Relaxed surfaces of ZrAl8C7 (R-3m)

Miller indices refer to the conventional cell with roughly a = 3.3 Å, c = 57.9 Å. A slab's termination, or an adsorbate's site, needn't be the most stable one. Unless it was free, the lattice is the bulk crystal's, which may come from another functional.

A (0001) slab (8 Al, 7 C and 1 Zr atoms), relaxed in r2SCAN with the first 8 atoms held:
16
Lattice="3.3427 0 0 -1.6714 2.8949 0 0 0 32.4485" pbc="T T F"
Al 0 1.93 11.742
C 0 1.93 13.657
Al 0 0 13.997
Al 0 1.93 15.823
C 0 0 16.151
Al 0 0 18.077
C 0 1.93 19.008
Zr 1.671 0.965 20.386
Al 0 0 7.592
C 1.671 0.965 7.811
Al 1.671 0.965 9.75
C 0 0 10.749
C 0 0 21.767
Al 0 1.93 22.697
C 0 1.93 24.65
Al 0 0 24.854
